Relaxed structures from a DFT study of Mn on Cu's site in CuAl2 (I4/mcm)

They can include metastable forms and reference structures, such as a clean host or a free molecule. Learned potentials proposed many of the starting structures, and made any amorphous part.

A periodic cell (Al64Cu31Mn, net moment 1.3 μB), relaxed in PBEsol:
96
Lattice="11.999 0 0 0 11.999 0 0 0 9.6361" pbc="T T T"
Al 2.009 0.932 0.044
Al 11.067 2.009 0.044
Al 0.932 9.99 0.044
Al 9.99 11.067 0.044
Mn 0 0 1.205
Cu 5.999 0 1.205
Cu 3.015 3.015 1.205
Cu 8.984 3.015 1.205
Cu 0 5.999 1.205
Cu 5.999 5.999 1.205
Cu 3.015 8.984 1.205
Cu 8.984 8.984 1.205
Al 9.99 0.932 2.365
Al 3.966 0.959 2.423
Al 0.932 2.009 2.365
Al 6.954 2.049 2.414
Al 5.042 3.96 2.412
Al 11.04 3.966 2.423
Al 2.049 5.045 2.414
Al 8.039 5.042 2.412
Al 3.96 6.957 2.412
Al 9.95 6.954 2.414
Al 0.959 8.033 2.423
Al 6.957 8.039 2.412
Al 5.045 9.95 2.414
Al 11.067 9.99 2.365
Al 8.033 11.04 2.423
Al 2.009 11.067 2.365
Cu 0 0 3.646
Cu 5.999 0 3.62
Cu 2.985 2.99 3.604
Cu 9.009 2.985 3.604
Cu 0 5.999 3.62
Cu 5.999 5.999 3.616
Cu 2.99 9.014 3.604
Cu 9.014 9.009 3.604
Al 2.053 0.966 4.824
Al 8.052 0.957 4.81
Al 5.053 2.058 4.819
Al 11.033 2.053 4.824
Al 0.957 3.947 4.81
Al 6.96 3.954 4.817
Al 3.954 5.039 4.817
Al 9.941 5.053 4.819
Al 2.058 6.946 4.819
Al 8.045 6.96 4.817
Al 5.039 8.045 4.817
Al 11.042 8.052 4.81
Al 0.966 9.946 4.824
Al 6.946 9.941 4.819
Al 3.947 11.042 4.81
Al 9.946 11.033 4.824
Cu 0 0 6.023
Cu 5.999 0 6.023
Cu 3.004 3.004 6.023
Cu 8.995 3.004 6.023
Cu 0 5.999 6.023
Cu 5.999 5.999 6.023
Cu 3.004 8.995 6.023
Cu 8.995 8.995 6.023
Al 3.947 0.957 7.235
Al 9.946 0.966 7.221
Al 0.966 2.053 7.221
Al 6.946 2.058 7.226
Al 11.042 3.947 7.235
Al 5.039 3.954 7.228
Al 8.045 5.039 7.228
Al 2.058 5.053 7.226
Al 9.941 6.946 7.226
Al 3.954 6.96 7.228
Al 6.96 8.045 7.228
Al 0.957 8.052 7.235
Al 5.053 9.941 7.226
Al 11.033 9.946 7.221
Al 2.053 11.033 7.221
Al 8.052 11.042 7.235
Cu 0 0 8.399
Cu 5.999 0 8.425
Cu 2.99 2.985 8.441
Cu 9.014 2.99 8.441
Cu 0 5.999 8.425
Cu 5.999 5.999 8.429
Cu 2.985 9.009 8.441
Cu 9.009 9.014 8.441
Al 8.033 0.959 9.622
Al 5.045 2.049 9.631
Al 0.959 3.966 9.622
Al 6.957 3.96 9.633
Al 3.96 5.042 9.633
Al 9.95 5.045 9.631
Al 2.049 6.954 9.631
Al 8.039 6.957 9.633
Al 5.042 8.039 9.633
Al 11.04 8.033 9.622
Al 6.954 9.95 9.631
Al 3.966 11.04 9.622

A periodic cell (Al64Cu31Mn, net moment 3.1 μB), relaxed in r2SCAN:
96
Lattice="12.0007 0 0 0 12.0007 0 0 0 9.6017" pbc="T T T"
Al 2.053 0.968 0.012
Al 11.032 2.053 0.012
Al 0.968 9.947 0.012
Al 9.947 11.032 0.012
Mn 0 0 1.2
Cu 6 0 1.2
Cu 3.024 3.024 1.2
Cu 8.977 3.024 1.2
Cu 0 6 1.2
Cu 6 6 1.2
Cu 3.024 8.977 1.2
Cu 8.977 8.977 1.2
Al 3.97 0.966 2.412
Al 9.947 0.968 2.389
Al 6.958 2.042 2.406
Al 0.968 2.053 2.389
Al 5.052 3.961 2.404
Al 11.035 3.97 2.412
Al 2.042 5.043 2.406
Al 8.039 5.052 2.404
Al 3.961 6.949 2.404
Al 9.959 6.958 2.406
Al 0.966 8.031 2.412
Al 6.949 8.039 2.404
Al 11.032 9.947 2.389
Al 5.043 9.959 2.406
Al 2.053 11.032 2.389
Al 8.031 11.035 2.412
Cu 0 0 3.617
Cu 6 0 3.607
Cu 3.003 2.998 3.598
Cu 9.003 3.003 3.598
Cu 0 6 3.607
Cu 6 6 3.604
Cu 2.998 8.998 3.598
Cu 8.998 9.003 3.598
Al 2.05 0.962 4.805
Al 8.053 0.956 4.796
Al 11.039 2.05 4.805
Al 5.052 2.052 4.807
Al 0.956 3.948 4.796
Al 6.959 3.957 4.802
Al 3.957 5.042 4.802
Al 9.949 5.052 4.807
Al 2.052 6.948 4.807
Al 8.044 6.959 4.802
Al 5.042 8.044 4.802
Al 11.045 8.053 4.796
Al 6.948 9.949 4.807
Al 0.962 9.951 4.805
Al 3.948 11.045 4.796
Al 9.951 11.039 4.805
Cu 0 0 6.001
Cu 6 0 6.001
Cu 3.004 3.004 6.001
Cu 8.997 3.004 6.001
Cu 0 6 6.001
Cu 6 6 6.001
Cu 3.004 8.997 6.001
Cu 8.997 8.997 6.001
Al 3.948 0.956 7.206
Al 9.951 0.962 7.197
Al 0.962 2.05 7.197
Al 6.948 2.052 7.195
Al 11.045 3.948 7.206
Al 5.042 3.957 7.2
Al 8.044 5.042 7.2
Al 2.052 5.052 7.195
Al 9.949 6.948 7.195
Al 3.957 6.959 7.2
Al 6.959 8.044 7.2
Al 0.956 8.053 7.206
Al 5.052 9.949 7.195
Al 11.039 9.951 7.197
Al 2.05 11.039 7.197
Al 8.053 11.045 7.206
Cu 0 0 8.385
Cu 6 0 8.395
Cu 2.998 3.003 8.404
Cu 8.998 2.998 8.404
Cu 0 6 8.395
Cu 6 6 8.399
Cu 3.003 9.003 8.404
Cu 9.003 8.998 8.404
Al 8.031 0.966 9.59
Al 5.043 2.042 9.596
Al 0.966 3.97 9.59
Al 6.949 3.961 9.598
Al 9.959 5.043 9.596
Al 3.961 5.052 9.598
Al 8.039 6.949 9.598
Al 2.042 6.958 9.596
Al 5.052 8.039 9.598
Al 11.035 8.031 9.59
Al 6.958 9.959 9.596
Al 3.97 11.035 9.59

A periodic cell (Al64Cu31Mn, net moment 2.5 μB), relaxed in RPBE:
96
Lattice="12.2137 0 0 0 12.2137 0 0 0 9.8259" pbc="T T T"
Al 2.069 0.96 0.034
Al 11.254 2.069 0.034
Al 0.96 10.145 0.034
Al 10.145 11.254 0.034
Mn 0 0 1.228
Cu 6.107 0 1.228
Cu 3.073 3.073 1.228
Cu 9.14 3.073 1.228
Cu 0 6.107 1.228
Cu 6.107 6.107 1.228
Cu 3.073 9.14 1.228
Cu 9.14 9.14 1.228
Al 10.145 0.96 2.423
Al 0.96 2.069 2.423
Al 11.254 10.145 2.423
Al 2.069 11.254 2.423
Al 4.032 0.972 2.471
Al 7.074 2.087 2.463
Al 5.142 4.025 2.462
Al 11.242 4.032 2.471
Al 2.087 5.14 2.463
Al 8.188 5.142 2.462
Al 4.025 7.071 2.462
Al 10.126 7.074 2.463
Al 0.972 8.182 2.471
Al 7.071 8.188 2.462
Al 5.14 10.126 2.463
Al 8.182 11.242 2.471
Cu 0 0 3.706
Cu 6.107 0 3.691
Cu 3.044 3.046 3.678
Cu 9.168 3.044 3.678
Cu 0 6.107 3.691
Cu 6.107 6.107 3.688
Cu 3.046 9.17 3.678
Cu 9.17 9.168 3.678
Al 2.094 0.975 4.919
Al 8.201 0.967 4.906
Al 5.148 2.098 4.917
Al 11.239 2.094 4.919
Al 0.967 4.013 4.906
Al 7.078 4.019 4.913
Al 4.019 5.136 4.913
Al 10.116 5.148 4.917
Al 2.098 7.066 4.917
Al 8.195 7.078 4.913
Al 5.136 8.195 4.913
Al 11.246 8.201 4.906
Al 0.975 10.12 4.919
Al 7.066 10.116 4.917
Al 4.013 11.246 4.906
Al 10.12 11.239 4.919
Cu 0 0 6.141
Cu 6.107 0 6.141
Cu 3.058 3.058 6.141
Cu 9.156 3.058 6.141
Cu 0 6.107 6.141
Cu 6.107 6.107 6.141
Cu 3.058 9.156 6.141
Cu 9.156 9.156 6.141
Al 4.013 0.967 7.377
Al 10.12 0.975 7.363
Al 0.975 2.094 7.363
Al 7.066 2.098 7.365
Al 5.136 4.019 7.369
Al 11.246 4.013 7.377
Al 2.098 5.148 7.365
Al 8.195 5.136 7.369
Al 4.019 7.078 7.369
Al 10.116 7.066 7.365
Al 0.967 8.201 7.377
Al 7.078 8.195 7.369
Al 5.148 10.116 7.365
Al 11.239 10.12 7.363
Al 2.094 11.239 7.363
Al 8.201 11.246 7.377
Cu 0 0 8.577
Cu 6.107 0 8.591
Cu 3.046 3.044 8.604
Cu 9.17 3.046 8.604
Cu 0 6.107 8.591
Cu 6.107 6.107 8.595
Cu 3.044 9.168 8.604
Cu 9.168 9.17 8.604
Al 8.182 0.972 9.811
Al 5.14 2.087 9.82
Al 0.972 4.032 9.811
Al 7.071 4.025 9.821
Al 4.025 5.142 9.821
Al 10.126 5.14 9.82
Al 2.087 7.074 9.82
Al 8.188 7.071 9.821
Al 5.142 8.188 9.821
Al 11.242 8.182 9.811
Al 7.074 10.126 9.82
Al 4.032 11.242 9.811
